Relaxed structures from a DFT study of CH3C(CH2)N adsorbed on Si-terminated NiSi2(111)

They can include metastable forms and reference structures, such as a clean host or a free molecule. Learned potentials proposed many of the starting structures, and made any amorphous part.

A slab (C3H5NNi36Si72), relaxed in rev-vdW-DF2 with the first 54 atoms held:
117
Lattice="11.5344 0 0 -5.7672 9.9891 0 0 0 27.5" pbc="T T F"
Si 0 2.22 6
Si 3.845 2.22 6
Si 7.69 2.22 6
Si -1.922 5.55 6
Si 1.922 5.55 6
Si 5.767 5.55 6
Si -3.845 8.879 6
Si 0 8.879 6
Si 3.845 8.879 6
Ni 1.922 1.11 6.785
Ni 5.767 1.11 6.785
Ni 9.612 1.11 6.785
Ni 0 4.44 6.785
Ni 3.845 4.44 6.785
Ni 7.69 4.44 6.785
Ni -1.922 7.769 6.785
Ni 1.922 7.769 6.785
Ni 5.767 7.769 6.785
Si 0 0 7.57
Si 3.845 0 7.57
Si 7.69 0 7.57
Si -1.922 3.33 7.57
Si 1.922 3.33 7.57
Si 5.767 3.33 7.57
Si -3.845 6.659 7.57
Si 0 6.659 7.57
Si 3.845 6.659 7.57
Si 1.922 1.11 9.139
Si 5.767 1.11 9.139
Si 9.612 1.11 9.139
Si 0 4.44 9.139
Si 3.845 4.44 9.139
Si 7.69 4.44 9.139
Si -1.922 7.769 9.139
Si 1.922 7.769 9.139
Si 5.767 7.769 9.139
Ni 0 0 9.924
Ni 3.845 0 9.924
Ni 7.69 0 9.924
Ni -1.922 3.33 9.924
Ni 1.922 3.33 9.924
Ni 5.767 3.33 9.924
Ni -3.845 6.659 9.924
Ni 0 6.659 9.924
Ni 3.845 6.659 9.924
Si 0 2.22 10.709
Si 3.845 2.22 10.709
Si 7.69 2.22 10.709
Si -1.922 5.55 10.709
Si 1.922 5.55 10.709
Si 5.767 5.55 10.709
Si -3.845 8.879 10.709
Si 0 8.879 10.709
Si 3.845 8.879 10.709
Si -1.895 3.309 12.274
Si 1.96 3.314 12.27
Si 5.8 3.315 12.278
Si -3.819 6.64 12.277
Si 0.028 6.643 12.268
Si 3.883 6.646 12.281
Si -5.734 9.968 12.27
Si -1.889 9.972 12.272
Si 1.951 9.976 12.271
Ni 0.038 2.198 13.038
Ni 3.883 2.203 13.061
Ni 7.72 2.203 13.074
Ni -1.896 5.529 13.062
Ni 1.951 5.539 13.054
Ni 5.808 5.526 13.09
Ni -3.809 8.858 13.06
Ni 0.035 8.858 13.06
Ni 3.873 8.875 13.066
Si 1.967 1.089 13.839
Si 0.037 4.415 13.834
Si 3.87 4.42 13.848
Si -1.885 7.748 13.842
Si 5.798 7.757 13.841
Si 5.803 1.086 13.855
Si 9.648 1.103 13.868
Si 7.725 4.413 13.884
Si 1.957 7.752 13.854
Si 0.12 2.143 15.394
Si 3.922 2.195 15.442
Si -1.857 5.513 15.42
Si 1.962 5.526 15.436
Si 0.046 8.833 15.442
Si -3.793 8.867 15.446
Si 3.877 8.875 15.449
Si 7.738 2.189 15.457
Si 5.813 5.525 15.487
Ni 0.052 4.374 16.138
Ni 3.874 4.423 16.149
Ni -1.882 7.715 16.142
Ni 5.795 7.782 16.129
Ni 2.019 1.075 16.16
Ni 5.832 1.057 16.157
Ni 9.682 1.109 16.189
Ni 7.743 4.415 16.177
Ni 1.962 7.738 16.164
Si -1.784 3.257 16.927
Si 1.965 3.295 16.879
Si 5.754 3.274 16.944
Si 0.041 6.609 16.911
Si 3.895 6.648 16.885
Si -3.844 6.68 16.889
Si -1.856 9.926 16.885
Si -5.7 9.978 16.912
Si 1.987 9.959 16.917
N 8.668 4.18 17.963
C 7.654 6.18 18.768
C -2.881 5.077 18.894
H 6.632 5.784 18.922
H -3.71 7.015 19.462
H -1.179 4.254 19.932
C -1.9 5.075 20.024
H -1.361 6.036 20.044
H -2.436 4.991 20.984

A slab (C3H5NNi36Si72), relaxed in rev-vdW-DF2 with the first 54 atoms held:
117
Lattice="11.5344 0 0 -5.7672 9.9891 0 0 0 27.5" pbc="T T F"
Si 0 2.22 6
Si 3.845 2.22 6
Si 7.69 2.22 6
Si -1.922 5.55 6
Si 1.922 5.55 6
Si 5.767 5.55 6
Si -3.845 8.879 6
Si 0 8.879 6
Si 3.845 8.879 6
Ni 1.922 1.11 6.785
Ni 5.767 1.11 6.785
Ni 9.612 1.11 6.785
Ni 0 4.44 6.785
Ni 3.845 4.44 6.785
Ni 7.69 4.44 6.785
Ni -1.922 7.769 6.785
Ni 1.922 7.769 6.785
Ni 5.767 7.769 6.785
Si 0 0 7.57
Si 3.845 0 7.57
Si 7.69 0 7.57
Si -1.922 3.33 7.57
Si 1.922 3.33 7.57
Si 5.767 3.33 7.57
Si -3.845 6.659 7.57
Si 0 6.659 7.57
Si 3.845 6.659 7.57
Si 1.922 1.11 9.139
Si 5.767 1.11 9.139
Si 9.612 1.11 9.139
Si 0 4.44 9.139
Si 3.845 4.44 9.139
Si 7.69 4.44 9.139
Si -1.922 7.769 9.139
Si 1.922 7.769 9.139
Si 5.767 7.769 9.139
Ni 0 0 9.924
Ni 3.845 0 9.924
Ni 7.69 0 9.924
Ni -1.922 3.33 9.924
Ni 1.922 3.33 9.924
Ni 5.767 3.33 9.924
Ni -3.845 6.659 9.924
Ni 0 6.659 9.924
Ni 3.845 6.659 9.924
Si 0 2.22 10.709
Si 3.845 2.22 10.709
Si 7.69 2.22 10.709
Si -1.922 5.55 10.709
Si 1.922 5.55 10.709
Si 5.767 5.55 10.709
Si -3.845 8.879 10.709
Si 0 8.879 10.709
Si 3.845 8.879 10.709
Si -1.891 3.31 12.271
Si 1.956 3.327 12.271
Si 5.796 3.32 12.275
Si -3.811 6.643 12.28
Si 0.039 6.627 12.268
Si 3.885 6.646 12.278
Si -5.73 9.973 12.28
Si -1.892 9.969 12.276
Si 1.957 9.961 12.278
Ni 0.037 2.216 13.049
Ni 0.034 8.828 13.04
Ni 3.867 2.214 13.053
Ni 7.723 2.202 13.058
Ni -1.882 5.52 13.057
Ni 1.971 5.543 13.087
Ni 5.805 5.529 13.068
Ni -3.805 8.863 13.065
Ni 3.881 8.861 13.058
Si 5.794 1.073 13.743
Si 9.656 1.091 13.826
Si 7.73 4.419 13.847
Si 1.948 1.095 13.852
Si 0.049 4.428 13.862
Si 3.892 4.423 13.879
Si -1.887 7.735 13.854
Si 1.967 7.765 13.893
Si 5.806 7.751 13.862
Si 0.057 2.206 15.43
Si 7.728 2.172 15.447
Si -1.858 5.496 15.44
Si 0.038 8.813 15.436
Si 3.874 2.204 15.453
Si 5.835 5.528 15.472
Si 2.008 5.556 15.476
Si 3.921 8.848 15.465
Si -3.777 8.854 15.456
Ni 5.757 1.033 15.967
Ni 9.676 1.087 16.107
Ni 7.752 4.391 16.142
Ni 1.955 1.09 16.162
Ni 0.088 4.427 16.172
Ni 3.932 4.42 16.19
Ni -1.876 7.698 16.16
Ni 5.841 7.744 16.169
Ni 1.991 7.795 16.218
Si 5.864 3.197 16.907
Si -1.856 3.3 16.882
Si 2.004 3.304 16.887
Si -3.79 6.6 16.889
Si 3.909 6.643 16.931
Si 0.07 6.654 16.9
Si -5.73 9.973 16.886
Si -1.862 9.951 16.884
Si 7.695 0.074 16.951
N 7.562 0.681 18.558
C 5.969 2.647 18.749
H 4.993 2.16 18.951
C 7.06 1.664 19.2
H 6.004 3.545 19.389
C 7.54 1.929 20.607
H 8.071 2.897 20.627
H 8.218 1.136 20.94
H 6.69 2.022 21.302
